Relaxed crystal structures

Ga8SbAs7 (F-43m), relaxed in r2SCAN:
{"group": "F-43m", "cell": {"a": 11.449}, "sites": [["Ga", "16e", 0.1295, 0.1295, 0.1295], ["Ga", "16e", 0.6247, 0.6247, 0.6247], ["Sb", "4a", 0, 0, 0], ["As", "4b", 0.5, 0.5, 0.5], ["As", "24g", 0.0001, 0.25, 0.25]]}

In8SbP7 (F-43m), relaxed in r2SCAN:
{"group": "F-43m", "cell": {"a": 11.976}, "sites": [["In", "16e", 0.1314, 0.1314, 0.1314], ["In", "16e", 0.6246, 0.6246, 0.6246], ["Sb", "4a", 0, 0, 0], ["P", "4b", 0.5, 0.5, 0.5], ["P", "24g", -0.0006, 0.25, 0.25]]}

InP (F-43m), relaxed in r2SCAN:
{"group": "F-43m", "cell": {"a": 5.905}, "sites": [["In", "4a", 0, 0, 0], ["P", "4c", 0.25, 0.25, 0.25]]}

In8SbAs7 (F-43m), relaxed in r2SCAN:
{"group": "F-43m", "cell": {"a": 12.337}, "sites": [["In", "16e", 0.1295, 0.1295, 0.1295], ["In", "16e", 0.6247, 0.6247, 0.6247], ["Sb", "4a", 0, 0, 0], ["As", "4b", 0.5, 0.5, 0.5], ["As", "24g", -0.0004, 0.25, 0.25]]}

Ga8SbP7 (F-43m), relaxed in r2SCAN:
{"group": "F-43m", "cell": {"a": 11.078}, "sites": [["Ga", "16e", 0.1318, 0.1318, 0.1318], ["Ga", "16e", 0.6245, 0.6245, 0.6245], ["Sb", "4a", 0, 0, 0], ["P", "4b", 0.5, 0.5, 0.5], ["P", "24g", 0.0001, 0.25, 0.25]]}

Al8SbAs7 (F-43m), relaxed in r2SCAN:
{"group": "F-43m", "cell": {"a": 11.476}, "sites": [["Al", "16e", 0.13, 0.13, 0.13], ["Al", "16e", 0.6246, 0.6246, 0.6246], ["Sb", "4a", 0, 0, 0], ["As", "4b", 0.5, 0.5, 0.5], ["As", "24g", -0.0005, 0.25, 0.25]]}

AlSb (F-43m), relaxed in HSEsol:
{"group": "F-43m", "cell": {"a": 6.131}, "sites": [["Al", "4a", 0, 0, 0], ["Sb", "4c", 0.25, 0.25, 0.25]]}

Al8SbP7 (F-43m), relaxed in r2SCAN:
{"group": "F-43m", "cell": {"a": 11.121}, "sites": [["Al", "16e", 0.1323, 0.1323, 0.1323], ["Al", "16e", 0.6245, 0.6245, 0.6245], ["Sb", "4a", 0, 0, 0], ["P", "4b", 0.5, 0.5, 0.5], ["P", "24g", -0.0006, 0.25, 0.25]]}
